Relaxed structures from a DFT study of Au on Si's site in GeSi3 (P-4m2)

They can include metastable forms and reference structures, such as a clean host or a free molecule. Learned potentials proposed many of the starting structures, and made any amorphous part.

A periodic cell (AuGe12Si35, atomic moments summing to 0.5 μB), relaxed in r2SCAN:
48
Lattice="-3.8855 -7.7711 -5.4926 3.8855 -7.7711 5.4926 -7.7711 3.8855 5.4926" pbc="T T T"
Si -5.794 -5.836 -2.663
Si -1.895 -5.833 -2.617
Si -1.956 -11.654 -1.476
Si -5.8 -7.779 -1.352
Si -1.878 -7.796 -1.347
Si -5.818 -3.894 -1.343
Si -1.895 -3.87 -1.344
Ge -3.836 -11.679 0.008
Ge -7.747 -7.792 0.031
Ge -3.838 -7.782 0.021
Ge -7.77 -3.87 0.041
Ge -3.851 -3.872 0.029
Si 0.021 -9.858 1.407
Si -3.837 -9.734 1.4
Si -7.745 -5.834 1.409
Si -3.841 -5.832 1.409
Si 0.015 -5.847 1.395
Si -3.853 -1.944 1.445
Si 0.029 -1.825 1.408
Au 0.072 -13.619 1.48
Si -7.782 -1.939 1.469
Si -5.787 -9.731 2.717
Si -9.688 -5.79 2.739
Si -5.789 -5.824 2.731
Si -1.908 -9.754 2.764
Si -1.907 -5.847 2.765
Si -5.804 -1.947 2.77
Si -1.898 -1.925 2.768
Si -5.771 -11.682 4.043
Si -5.783 -7.785 4.049
Si 1.927 -7.821 4.019
Si -1.901 -7.801 4.104
Si -5.793 -3.906 4.096
Si -1.888 -3.892 4.09
Si -5.798 0.002 4.104
Ge -7.776 -7.841 5.346
Ge -3.862 -7.811 5.496
Ge 0.049 -7.798 5.505
Ge -7.717 -3.961 5.527
Ge -3.842 -3.904 5.486
Ge -7.733 0.051 5.525
Si -3.848 -5.857 6.876
Si 0.085 -5.856 6.91
Si -3.867 -1.978 6.903
Si -5.795 -5.898 8.204
Si -1.892 -5.865 8.204
Si -5.829 -1.967 8.212
Ge -3.876 -3.843 10.824

A periodic cell (AuGe24Si71, charge -1), relaxed in r2SCAN:
96
Lattice="7.7711 0 -10.9852 3.8855 11.6566 -5.4926 7.7711 3.8855 10.9852" pbc="T T T"
Si 9.744 9.761 -13.747
Si 9.716 7.793 -12.401
Si 9.757 11.736 -12.434
Si 13.658 11.622 -12.32
Ge 11.645 7.768 -10.98
Ge 11.669 11.662 -10.984
Si 7.741 5.783 -9.594
Si 11.63 5.819 -9.581
Si 7.795 9.695 -9.627
Si 11.649 9.719 -9.58
Si 15.548 13.596 -9.578
Au 7.805 1.926 -9.504
Si 5.864 9.693 -8.29
Si 5.815 2.104 -8.219
Si 9.688 5.776 -8.242
Si 9.707 9.698 -8.242
Si 13.593 9.714 -8.232
Si 9.748 1.867 -8.141
Si 5.865 11.61 -6.96
Si 9.728 3.839 -6.878
Si 9.692 7.741 -6.911
Si 5.818 7.782 -6.891
Si 13.582 7.77 -6.893
Si 9.699 11.653 -6.9
Si 13.6 11.664 -6.889
Si 5.782 3.94 -6.828
Ge 3.916 0.023 -5.517
Ge 7.77 3.883 -5.49
Ge 11.652 3.895 -5.471
Ge 3.88 7.801 -5.464
Ge 7.76 7.763 -5.489
Ge 11.632 7.765 -5.502
Ge 7.761 11.659 -5.493
Ge 11.644 11.672 -5.507
Ge 15.547 11.674 -5.487
Ge 3.856 3.917 -5.43
Si 3.884 1.948 -4.085
Si 7.772 1.949 -4.078
Si 7.755 5.821 -4.08
Si 11.649 5.838 -4.079
Si 7.764 9.717 -4.093
Si 11.62 9.731 -4.122
Si 15.531 9.724 -4.091
Si 3.911 9.781 -4.115
Si 11.669 13.605 -4.078
Si 15.56 13.627 -4.085
Si 3.851 5.852 -4.041
Si 13.587 5.835 -2.753
Si 13.56 9.743 -2.796
Si 5.823 1.937 -2.744
Si 9.721 1.951 -2.737
Si 5.813 5.82 -2.725
Si 9.701 5.83 -2.739
Si 5.829 9.721 -2.741
Si 9.698 9.719 -2.75
Si 17.449 9.712 -2.71
Si 9.724 13.594 -2.745
Si 13.619 13.607 -2.744
Si 13.525 7.814 -1.468
Si 1.883 3.843 -1.363
Si 5.799 3.873 -1.382
Si 9.727 3.897 -1.383
Si 13.632 3.892 -1.414
Si 5.814 7.776 -1.397
Si 9.687 7.782 -1.403
Si 9.715 11.657 -1.393
Si 13.6 11.659 -1.409
Ge 0.074 0.041 -0.091
Ge 3.845 3.852 0.028
Ge 7.764 3.884 0.004
Ge 11.691 3.917 0.009
Ge 7.753 7.775 0.009
Ge 11.623 7.787 -0.009
Ge 15.386 7.753 -0.045
Ge 15.552 11.636 -0.02
Ge 11.66 11.661 -0.003
Ge 7.802 11.62 0.052
Si 7.75 5.832 1.407
Si 11.663 5.869 1.422
Si 7.79 9.697 1.45
Si 11.651 9.725 1.409
Si 11.66 13.607 1.4
Si 3.87 1.919 1.452
Si 5.807 5.823 2.745
Si 9.701 5.838 2.742
Si 9.711 13.61 2.742
Si 9.727 9.708 2.779
Si 13.585 9.728 2.759
Si 5.82 3.885 4.097
Si 9.725 3.9 4.088
Si 9.72 7.77 4.113
Si 9.72 11.674 4.099
Ge 7.773 3.892 5.488
Ge 7.76 7.776 5.489
Si 7.763 5.838 6.894
Si 9.707 5.816 8.235

A periodic cell (AuGe24Si71, atomic moments summing to 0.5 μB), relaxed in r2SCAN:
96
Lattice="7.7711 0 -10.9852 3.8855 11.6566 -5.4926 7.7711 3.8855 10.9852" pbc="T T T"
Si 9.688 5.817 -13.687
Si 9.728 9.729 -13.735
Si 9.739 11.714 -12.45
Si 9.71 7.776 -12.379
Si 13.646 11.663 -12.389
Ge 7.771 7.785 -10.986
Ge 11.658 7.771 -10.99
Ge 11.671 11.678 -11.027
Si 11.638 5.831 -9.582
Si 7.785 9.725 -9.593
Si 11.663 9.733 -9.61
Si 15.55 13.605 -9.57
Si 7.75 5.849 -9.548
Au 7.785 1.941 -9.43
Si 9.86 1.915 -8.271
Si 9.728 9.71 -8.254
Si 9.707 5.814 -8.234
Si 5.84 9.719 -8.242
Si 13.596 9.719 -8.246
Si 13.598 13.594 -8.242
Si 5.787 3.897 -6.884
Si 9.729 3.851 -6.918
Si 5.822 7.783 -6.88
Si 9.716 7.769 -6.9
Si 13.589 7.779 -6.895
Si 5.854 11.645 -6.888
Si 9.727 11.65 -6.904
Si 13.604 11.655 -6.89
Ge 3.902 0.024 -5.516
Ge 3.863 3.894 -5.459
Ge 7.77 3.866 -5.528
Ge 11.657 3.887 -5.485
Ge 3.88 7.765 -5.464
Ge 7.774 7.768 -5.495
Ge 11.653 7.771 -5.487
Ge 3.931 11.629 -5.487
Ge 7.798 11.653 -5.493
Ge 11.665 11.658 -5.491
Ge 15.544 11.652 -5.479
Si 3.881 1.946 -4.081
Si 7.772 1.945 -4.1
Si 3.867 5.819 -4.051
Si 7.773 5.813 -4.111
Si 11.663 5.833 -4.076
Si 3.907 9.706 -4.07
Si 7.779 9.714 -4.092
Si 11.649 9.719 -4.087
Si 15.534 9.708 -4.068
Si 11.707 13.603 -4.086
Si 15.561 13.606 -4.086
Si 5.832 1.936 -2.751
Si 5.835 5.819 -2.752
Si 9.709 5.822 -2.752
Si 1.935 1.932 -2.728
Si 13.602 5.822 -2.729
Si 5.847 9.712 -2.739
Si 9.71 9.716 -2.746
Si 13.586 9.719 -2.739
Si 9.793 13.597 -2.734
Si 13.631 13.6 -2.741
Si 5.83 3.882 -1.404
Si 9.713 3.883 -1.404
Si 13.621 3.894 -1.365
Si 5.829 7.765 -1.405
Si 9.687 7.775 -1.412
Si 13.557 7.769 -1.388
Si 9.73 11.657 -1.393
Si 13.6 11.66 -1.391
Si 1.92 3.839 -1.334
Ge 3.898 3.874 0.016
Ge 7.772 3.885 0.002
Ge 11.653 3.893 0.004
Ge 7.758 7.77 0.005
Ge 11.61 7.779 -0.001
Ge 15.464 7.829 0.028
Ge 7.797 11.65 0.02
Ge 11.66 11.659 0.013
Si 3.999 1.932 1.413
Si 7.723 5.831 1.406
Si 11.543 5.841 1.402
Si 7.779 9.711 1.418
Si 11.645 9.72 1.413
Si 11.657 13.606 1.422
Si 13.463 5.927 2.683
Si 5.799 5.829 2.752
Si 9.638 5.83 2.758
Si 9.712 9.712 2.765
Si 13.573 9.729 2.767
Si 9.716 13.604 2.769
Si 5.833 3.888 4.1
Si 9.711 3.889 4.096
Si 9.704 7.775 4.106
Si 9.718 11.659 4.111
Ge 7.773 3.887 5.509
Ge 7.759 7.774 5.499
Si 7.77 5.837 6.909

A periodic cell (AuGe24Si71, charge -1), relaxed in r2SCAN:
96
Lattice="7.7711 0 -10.9852 3.8855 11.6566 -5.4926 7.7711 3.8855 10.9852" pbc="T T T"
Si 9.734 9.768 -13.735
Si 9.714 7.799 -12.399
Si 9.716 11.722 -12.397
Si 13.652 11.617 -12.306
Ge 11.644 7.768 -10.978
Ge 7.78 11.651 -10.985
Ge 11.655 11.661 -10.978
Si 7.741 5.755 -9.607
Si 11.628 5.813 -9.581
Si 7.776 9.687 -9.608
Si 11.648 9.713 -9.577
Si 15.55 13.602 -9.567
Au 7.769 1.954 -9.477
Si 5.853 9.687 -8.274
Si 9.746 1.821 -8.177
Si 5.789 2.054 -8.173
Si 5.821 5.828 -8.229
Si 9.68 5.771 -8.248
Si 9.702 9.694 -8.24
Si 13.594 9.717 -8.231
Si 5.887 11.629 -6.968
Si 9.697 3.813 -6.912
Si 9.688 7.733 -6.912
Si 5.821 7.777 -6.897
Si 13.582 7.77 -6.893
Si 9.709 11.65 -6.907
Si 13.606 11.663 -6.892
Si 5.77 3.931 -6.829
Ge 7.76 3.878 -5.493
Ge 11.635 3.878 -5.497
Ge 3.891 7.813 -5.471
Ge 7.76 7.763 -5.487
Ge 11.63 7.766 -5.503
Ge 7.78 11.654 -5.496
Ge 11.648 11.674 -5.513
Ge 15.552 11.678 -5.487
Ge 3.859 3.928 -5.439
Si 7.771 1.944 -4.075
Si 3.884 1.952 -4.093
Si 7.763 5.814 -4.083
Si 11.642 5.823 -4.099
Si 3.863 5.872 -4.056
Si 7.766 9.712 -4.091
Si 11.621 9.73 -4.126
Si 15.534 9.726 -4.093
Si 3.915 9.803 -4.095
Si 11.672 13.599 -4.086
Si 15.56 13.623 -4.085
Si 13.583 5.848 -2.768
Si 13.558 9.757 -2.799
Si 9.728 13.596 -2.751
Si 5.819 1.943 -2.743
Si 9.719 1.957 -2.732
Si 5.818 5.823 -2.73
Si 9.707 5.834 -2.74
Si 5.839 9.72 -2.725
Si 9.703 9.719 -2.744
Si 17.467 9.73 -2.728
Si 13.615 13.615 -2.745
Si 13.528 7.825 -1.479
Si 1.897 3.879 -1.399
Si 5.799 3.875 -1.384
Si 9.731 3.9 -1.381
Si 13.641 3.931 -1.388
Si 5.818 7.768 -1.394
Si 9.7 7.777 -1.396
Si 9.712 11.659 -1.395
Si 13.596 11.664 -1.409
Ge 0.119 0.059 -0.085
Ge 15.42 7.719 -0.097
Ge 3.842 3.857 0.021
Ge 7.764 3.889 0.006
Ge 11.691 3.926 0.024
Ge 7.759 7.773 0.012
Ge 11.64 7.781 0.001
Ge 15.546 11.618 -0.013
Ge 11.656 11.662 0.001
Ge 7.807 11.627 0.063
Si 3.879 1.913 1.438
Si 7.747 5.828 1.413
Si 11.654 5.865 1.443
Si 7.79 9.693 1.448
Si 11.654 9.72 1.408
Si 11.658 13.607 1.402
Si 5.801 5.827 2.748
Si 9.692 5.846 2.749
Si 9.728 9.717 2.776
Si 9.722 13.632 2.763
Si 5.815 3.881 4.089
Si 9.718 3.9 4.09
Si 9.717 7.778 4.111
Si 9.726 11.679 4.097
Ge 7.766 3.892 5.486
Ge 7.76 7.782 5.49
Si 7.766 5.835 6.888
Si 9.718 5.834 8.223

A periodic cell (AuGe24Si71, charge +1, atomic moments summing to 1 μB), relaxed in r2SCAN:
96
Lattice="7.7711 0 -10.9852 3.8855 11.6566 -5.4926 7.7711 3.8855 10.9852" pbc="T T T"
Si 9.719 7.773 -12.381
Si 9.712 11.663 -12.384
Si 13.608 11.655 -12.374
Ge 11.66 7.776 -10.982
Ge 11.657 11.664 -10.988
Si 11.648 5.832 -9.581
Si 7.777 9.695 -9.574
Si 11.656 9.719 -9.584
Si 15.532 13.597 -9.58
Au 7.778 1.921 -9.496
Si 7.766 5.808 -9.546
Si 9.812 1.952 -8.196
Si 9.719 5.822 -8.226
Si 9.719 9.718 -8.235
Si 13.595 9.716 -8.236
Si 5.816 3.898 -6.872
Si 9.726 3.888 -6.874
Si 5.833 7.774 -6.888
Si 9.711 7.773 -6.896
Si 13.592 7.773 -6.896
Si 5.857 11.656 -6.918
Si 9.717 11.66 -6.894
Si 13.597 11.656 -6.895
Ge 7.771 3.882 -5.49
Ge 11.672 3.892 -5.472
Ge 7.774 7.769 -5.489
Ge 11.652 7.776 -5.494
Ge 7.777 11.655 -5.489
Ge 11.66 11.659 -5.491
Ge 15.535 11.656 -5.487
Si 3.892 1.945 -4.089
Si 7.77 1.942 -4.089
Si 3.888 5.848 -4.073
Si 7.771 5.826 -4.089
Si 11.649 5.84 -4.085
Si 3.886 9.735 -4.074
Si 7.772 9.713 -4.091
Si 11.646 9.714 -4.09
Si 15.537 9.706 -4.087
Si 11.677 13.597 -4.089
Si 15.544 13.599 -4.089
Si 13.596 5.831 -2.755
Si 13.594 9.723 -2.752
Si 5.831 1.946 -2.742
Si 9.708 1.943 -2.741
Si 5.832 5.832 -2.74
Si 9.71 5.831 -2.74
Si 5.835 9.725 -2.746
Si 9.709 9.717 -2.745
Si 17.475 9.726 -2.746
Si 9.746 13.6 -2.74
Si 13.611 13.598 -2.74
Si 17.48 13.61 -2.744
Si 1.963 3.874 -1.401
Si 5.83 3.887 -1.399
Si 9.711 3.886 -1.403
Si 13.573 3.889 -1.418
Si 5.825 7.778 -1.403
Si 9.699 7.777 -1.404
Si 13.563 7.765 -1.406
Si 9.715 11.658 -1.402
Si 13.59 11.651 -1.395
Ge 15.526 7.817 -0.057
Ge 3.894 3.887 0.011
Ge 7.772 3.884 0.003
Ge 11.648 3.889 0.007
Ge 7.763 7.774 0.004
Ge 11.631 7.773 0.007
Ge 15.54 11.638 -0.008
Ge 7.786 11.651 0.014
Ge 11.65 11.656 0.01
Ge 15.53 15.534 0.007
Si 3.927 1.94 1.405
Si 7.745 5.828 1.4
Si 11.615 5.832 1.407
Si 7.768 9.708 1.415
Si 11.648 9.714 1.409
Si 11.65 13.605 1.404
Si 9.706 13.591 2.741
Si 13.596 13.587 2.738
Si 5.814 5.831 2.75
Si 9.675 5.829 2.75
Si 13.507 5.858 2.779
Si 9.711 9.715 2.756
Si 13.582 9.714 2.758
Si 5.827 3.887 4.089
Si 9.711 3.886 4.089
Si 9.709 7.77 4.093
Si 9.705 11.66 4.097
Ge 11.66 15.504 5.408
Ge 7.768 3.889 5.494
Ge 7.763 7.77 5.491
Ge 11.639 7.785 5.512
Ge 11.652 11.673 5.487
Si 7.77 5.83 6.894
Si 9.713 5.829 8.229

A periodic cell (AuGe24Si71, atomic moments summing to 0.5 μB), relaxed in r2SCAN:
96
Lattice="7.7711 0 -10.9852 3.8855 11.6566 -5.4926 7.7711 3.8855 10.9852" pbc="T T T"
Si 9.711 5.827 -13.714
Si 9.714 9.72 -13.717
Si 9.711 7.777 -12.375
Si 9.691 11.688 -12.415
Si 13.635 11.673 -12.408
Ge 7.768 7.791 -10.971
Ge 11.662 7.771 -10.99
Ge 11.66 11.678 -11.033
Si 11.637 5.829 -9.585
Si 7.756 5.861 -9.559
Si 7.764 9.735 -9.56
Si 11.661 9.73 -9.614
Si 15.546 13.605 -9.572
Au 7.775 1.955 -9.403
Si 9.887 1.907 -8.315
Si 9.728 9.712 -8.251
Si 9.706 5.821 -8.237
Si 5.824 9.728 -8.209
Si 13.594 9.721 -8.246
Si 9.728 3.844 -6.944
Si 5.81 3.861 -6.929
Si 5.824 7.776 -6.884
Si 9.722 7.766 -6.9
Si 13.59 7.778 -6.896
Si 9.737 11.649 -6.906
Si 5.841 11.685 -6.853
Si 13.606 11.656 -6.896
Ge 3.883 0.008 -5.482
Ge 7.774 3.855 -5.541
Ge 11.654 3.882 -5.495
Ge 3.889 7.76 -5.479
Ge 7.779 7.767 -5.497
Ge 11.656 7.774 -5.483
Ge 3.897 11.604 -5.451
Ge 7.811 11.654 -5.49
Ge 11.67 11.659 -5.49
Ge 15.542 11.658 -5.48
Si 3.88 1.946 -4.075
Si 7.77 1.936 -4.106
Si 3.882 5.821 -4.076
Si 7.778 5.801 -4.125
Si 11.661 5.825 -4.086
Si 7.782 9.708 -4.094
Si 11.66 9.716 -4.083
Si 15.536 9.715 -4.07
Si 11.719 13.599 -4.088
Si 15.559 13.602 -4.085
Si 3.897 9.691 -4.047
Si 5.833 1.942 -2.75
Si 9.707 1.941 -2.751
Si 5.843 5.822 -2.761
Si 9.709 5.825 -2.756
Si 1.935 1.957 -2.727
Si 13.6 5.838 -2.724
Si 5.855 9.709 -2.732
Si 9.716 9.722 -2.742
Si 13.593 9.725 -2.726
Si 9.809 13.604 -2.733
Si 13.634 13.609 -2.733
Si 1.94 3.887 -1.367
Si 5.836 3.884 -1.412
Si 9.702 3.882 -1.412
Si 13.593 3.915 -1.352
Si 5.837 7.759 -1.407
Si 9.698 7.772 -1.414
Si 13.584 7.778 -1.375
Si 9.725 11.662 -1.393
Si 13.598 11.667 -1.385
Ge 3.904 3.886 0.005
Ge 7.769 3.887 0.005
Ge 11.626 3.893 0.013
Ge 7.766 7.766 0.007
Ge 11.624 7.777 0.004
Ge 15.524 7.82 0.021
Ge 7.785 11.654 0.018
Ge 11.657 11.666 0.024
Si 4.033 1.94 1.397
Si 7.713 5.824 1.41
Si 11.51 5.838 1.404
Si 7.774 9.706 1.411
Si 11.644 9.716 1.413
Si 11.652 13.611 1.43
Si 13.431 5.826 2.671
Si 5.789 5.832 2.755
Si 9.619 5.835 2.767
Si 9.707 9.719 2.762
Si 13.584 9.717 2.758
Si 9.713 13.616 2.779
Si 5.835 3.888 4.097
Si 9.706 3.891 4.105
Si 9.7 7.776 4.105
Si 9.716 11.662 4.108
Ge 7.768 3.894 5.514
Ge 7.757 7.782 5.505
Ge 11.655 7.764 5.493
Si 7.767 5.837 6.911

A periodic cell (AuGe24Si71, atomic moments summing to 0.5 μB), relaxed in r2SCAN:
96
Lattice="7.7711 0 -10.9852 3.8855 11.6566 -5.4926 7.7711 3.8855 10.9852" pbc="T T T"
Si 9.732 9.745 -13.746
Si 9.718 7.787 -12.394
Si 13.627 11.642 -12.376
Si 9.756 11.729 -12.449
Ge 11.654 7.774 -10.987
Ge 11.665 11.674 -11
Si 11.637 5.83 -9.584
Si 7.745 5.863 -9.565
Si 7.795 9.721 -9.618
Si 11.658 9.727 -9.594
Si 15.544 13.603 -9.584
Au 7.742 1.906 -9.535
Si 9.783 1.9 -8.235
Si 9.7 5.809 -8.24
Si 9.718 9.707 -8.249
Si 13.596 9.717 -8.243
Si 9.705 3.855 -6.913
Si 5.821 7.789 -6.888
Si 9.705 7.761 -6.903
Si 13.586 7.775 -6.898
Si 5.872 11.618 -6.932
Si 9.722 11.651 -6.904
Si 13.605 11.66 -6.894
Si 5.778 3.941 -6.843
Ge 3.908 0.032 -5.526
Ge 7.765 3.882 -5.503
Ge 11.646 3.886 -5.495
Ge 3.873 7.76 -5.474
Ge 7.768 7.764 -5.494
Ge 11.645 7.766 -5.496
Ge 3.974 11.611 -5.531
Ge 7.789 11.647 -5.499
Ge 11.66 11.662 -5.502
Ge 15.544 11.66 -5.486
Si 3.879 1.947 -4.085
Si 7.773 1.951 -4.087
Si 7.768 5.821 -4.09
Si 11.656 5.83 -4.084
Si 3.91 9.703 -4.094
Si 7.773 9.711 -4.094
Si 11.639 9.721 -4.105
Si 15.53 9.712 -4.082
Si 11.68 13.603 -4.09
Si 15.556 13.613 -4.089
Si 3.854 5.826 -4.042
Si 9.707 9.717 -2.752
Si 13.575 9.726 -2.763
Si 5.826 1.938 -2.747
Si 9.719 1.948 -2.744
Si 5.824 5.816 -2.74
Si 9.711 5.825 -2.746
Si 13.6 5.82 -2.742
Si 5.838 9.705 -2.743
Si 17.445 9.704 -2.701
Si 9.747 13.596 -2.748
Si 13.617 13.604 -2.747
Si 5.819 3.877 -1.394
Si 9.726 3.891 -1.391
Si 13.636 3.889 -1.384
Si 5.824 7.765 -1.402
Si 9.69 7.777 -1.411
Si 13.546 7.781 -1.418
Si 9.715 11.658 -1.403
Si 13.591 11.66 -1.406
Si 1.902 3.838 -1.342
Ge 3.876 3.871 0.017
Ge 7.772 3.886 0.001
Ge 11.68 3.905 0.009
Ge 7.759 7.772 0.003
Ge 11.615 7.79 -0.005
Ge 15.433 7.84 0.015
Ge 7.787 11.645 0.016
Ge 11.651 11.663 -0.001
Ge 15.546 11.674 -0.027
Si 3.923 1.924 1.411
Si 7.741 5.833 1.402
Si 11.606 5.859 1.406
Si 7.777 9.709 1.418
Si 11.644 9.728 1.407
Si 11.655 13.607 1.404
Si 5.806 5.827 2.746
Si 9.672 5.834 2.748
Si 13.52 5.986 2.74
Si 13.625 13.592 2.707
Si 9.712 9.711 2.762
Si 13.572 9.74 2.762
Si 9.713 13.608 2.75
Si 5.821 3.885 4.09
Si 9.714 3.894 4.087
Si 9.707 7.772 4.103
Si 9.712 11.663 4.096
Ge 7.768 3.889 5.491
Ge 7.757 7.772 5.491
Ge 11.62 7.79 5.54
Si 7.767 5.833 6.897
Si 9.702 5.814 8.249

A periodic cell (AuGe12Si35, charge +2, net moment 1 μB), relaxed in HSE06:
48
Lattice="-3.8855 -7.7711 -5.4926 3.8855 -7.7711 5.4926 -7.7711 3.8855 5.4926" pbc="T T T"
Si -5.963 -5.83 -2.751
Si -1.96 -11.669 -1.389
Si -5.808 -7.787 -1.425
Si -1.944 -7.797 -1.403
Si -5.796 -3.876 -1.424
Si -1.952 -3.879 -1.406
Ge -7.755 -7.77 -0.009
Ge -3.883 -7.759 -0.01
Ge -7.734 -3.915 -0.005
Ge -3.879 -3.905 -0.003
Si -3.889 -9.703 1.385
Si -7.735 -5.848 1.398
Si -3.874 -5.838 1.402
Si 0.007 -5.835 1.428
Si -3.861 -1.951 1.379
Si -7.669 -1.947 1.367
Au 0.009 -13.597 1.479
Si -0.006 -9.682 1.482
Si 0.018 -1.979 1.457
Si -5.827 -9.707 2.734
Si -9.669 -5.83 2.738
Si -1.939 -5.824 2.746
Si -9.558 -1.957 2.735
Si -1.945 -1.956 2.74
Si -1.972 -9.694 2.753
Si -5.811 -5.824 2.752
Si -5.769 -1.954 2.75
Si -5.783 -11.634 4.091
Si -5.784 -7.786 4.1
Si -1.945 -7.757 4.091
Si 1.921 -7.743 4.113
Si -5.799 -3.893 4.091
Si -1.946 -3.888 4.086
Si -5.802 -0.006 4.079
Ge -7.76 -7.633 5.437
Ge -7.75 3.769 5.438
Ge -3.862 -7.76 5.509
Ge -0.019 -7.778 5.497
Ge -7.752 -3.875 5.458
Ge -3.872 -3.888 5.499
Ge -0.019 -3.868 5.489
Ge -7.749 -0.028 5.451
Si -3.895 -5.819 6.898
Si -0.076 -5.815 6.863
Si -3.871 -1.946 6.88
Si -5.802 -1.937 8.227
Si -5.808 -5.826 8.257
Si -1.98 -5.834 8.254

A periodic cell (AuGe12Si35, charge +1, net moment 2 μB), relaxed in HSE06:
48
Lattice="-3.8855 -7.7711 -5.4926 3.8855 -7.7711 5.4926 -7.7711 3.8855 5.4926" pbc="T T T"
Si -5.917 -5.829 -2.688
Si -1.975 -11.66 -1.433
Si -5.832 -7.783 -1.38
Si -1.94 -7.79 -1.38
Si -5.829 -3.873 -1.38
Si -1.95 -3.865 -1.379
Ge -3.884 -7.766 0.005
Ge -7.77 -3.887 0.016
Ge -3.887 -3.883 0.012
Si -0.006 -9.755 1.441
Si -3.878 -9.716 1.383
Si -7.761 -5.833 1.4
Si -3.876 -5.829 1.4
Si -0.008 -5.831 1.407
Si -7.742 -1.936 1.402
Si -3.88 -1.94 1.404
Si 0.001 -1.9 1.434
Au 0 -13.6 1.469
Si -5.822 -9.714 2.715
Si -9.697 -5.806 2.737
Si -5.818 -5.815 2.734
Si -1.958 -9.719 2.754
Si -1.942 -5.829 2.75
Si -9.623 -1.943 2.799
Si -5.81 -1.942 2.756
Si -1.948 -1.934 2.753
Si -5.787 -11.651 4.057
Si -5.788 -7.778 4.059
Si -1.939 -7.773 4.091
Si 1.904 -7.768 4.066
Si -5.816 -3.891 4.089
Si -1.937 -3.885 4.084
Si -5.82 0.005 4.088
Ge -7.768 -7.719 5.374
Ge -3.877 -7.775 5.494
Ge -0.007 -7.779 5.498
Ge -7.758 -3.904 5.483
Ge -3.877 -3.888 5.487
Ge -0.004 -3.885 5.49
Ge -7.764 0.017 5.479
Ge -3.891 -0.002 5.504
Si -3.888 -5.83 6.879
Si -0.019 -5.828 6.88
Si -3.885 -1.954 6.883
Si -5.816 -5.849 8.229
Si -1.955 -5.843 8.224
Si -5.83 -1.944 8.212
Ge -3.878 -3.933 10.863

A periodic cell (AuGe12Si35, net moment 1 μB), relaxed in HSE06:
48
Lattice="-3.8855 -7.7711 -5.4926 3.8855 -7.7711 5.4926 -7.7711 3.8855 5.4926" pbc="T T T"
Si -5.966 -5.828 -2.802
Si -1.97 -11.651 -1.427
Si -1.897 -7.751 -1.399
Si -5.846 -7.747 -1.431
Si -5.847 -3.904 -1.432
Si -1.914 -3.899 -1.402
Ge -7.763 -7.767 0.005
Ge -3.879 -7.747 -0.047
Ge -7.753 -3.874 0.009
Ge -3.885 -3.893 -0.04
Si -3.89 -9.699 1.35
Si -0.016 -9.769 1.436
Si -7.753 -5.825 1.397
Si -3.879 -5.826 1.377
Si 0.005 -5.825 1.397
Si -7.657 -1.931 1.412
Si -3.843 -1.947 1.365
Si 0.03 -1.873 1.429
Au 0.03 -13.594 1.583
Si -5.818 -9.705 2.713
Si -1.977 -9.719 2.735
Si -5.81 -5.821 2.737
Si -1.941 -5.824 2.73
Si -9.55 -1.943 2.731
Si -5.747 -1.941 2.742
Si -1.929 -1.923 2.73
Si 1.931 -9.738 2.753
Si -9.679 -5.792 2.751
Si -5.802 -11.633 4.075
Si -5.808 -7.782 4.079
Si -1.95 -7.769 4.07
Si 1.912 -7.761 4.071
Si -5.808 -3.888 4.084
Si -1.946 -3.875 4.064
Si -5.813 0.006 4.086
Ge -7.789 -7.782 5.417
Ge -3.874 -7.775 5.497
Ge -0.02 -7.764 5.484
Ge -7.747 -3.914 5.495
Ge -3.877 -3.886 5.489
Ge -0.02 -3.885 5.476
Ge -7.754 0.036 5.487
Si -3.922 -5.827 6.887
Si -0.106 -5.82 6.882
Si -3.886 -1.946 6.883
Si -2.008 -5.829 8.237
Si -5.83 -1.935 8.217
Ge -3.889 -3.856 10.904

A periodic cell (AuGe12Si35, charge -1), relaxed in HSE06:
48
Lattice="-3.8855 -7.7711 -5.4926 3.8855 -7.7711 5.4926 -7.7711 3.8855 5.4926" pbc="T T T"
Si -5.914 -5.82 -2.718
Si -1.976 -11.652 -1.453
Si -5.865 -7.744 -1.383
Si -1.894 -7.749 -1.377
Si -5.877 -3.903 -1.372
Si -1.915 -3.892 -1.371
Ge -7.778 -7.779 0.031
Ge -3.879 -7.756 -0.029
Ge 0.019 -7.838 0.028
Ge -7.784 -3.852 0.043
Ge -3.89 -3.878 -0.014
Ge 0.006 -3.816 0.024
Si -0.01 -9.846 1.412
Si -3.872 -9.707 1.359
Si -7.771 -5.821 1.408
Si -3.877 -5.824 1.386
Si -0.006 -5.831 1.385
Si -3.853 -1.944 1.401
Si 0.024 -1.805 1.411
Si -7.731 -1.925 1.458
Au 0.009 -13.608 1.559
Si 1.93 -9.761 2.74
Si -5.808 -9.719 2.7
Si -1.958 -9.747 2.749
Si -5.813 -5.82 2.731
Si -1.939 -5.832 2.743
Si 1.919 -5.835 2.72
Si -9.7 -5.781 2.759
Si -9.624 -1.933 2.791
Si -5.783 -1.937 2.754
Si -1.922 -1.905 2.75
Si -5.791 -11.66 4.043
Si 1.912 -7.788 4.045
Si -5.806 -7.783 4.05
Si -1.935 -7.787 4.082
Si -5.819 -3.894 4.091
Si -1.926 -3.875 4.073
Si -5.825 0.009 4.1
Ge -7.762 -11.56 5.348
Ge -7.786 -7.869 5.365
Ge -3.881 -7.794 5.494
Ge 0.004 -7.773 5.497
Ge -3.875 -3.892 5.485
Ge 0.002 -3.904 5.494
Si -3.912 -5.842 6.878
Si -0.037 -5.84 6.912
Si -3.897 -1.961 6.895
Si -1.975 -5.848 8.21
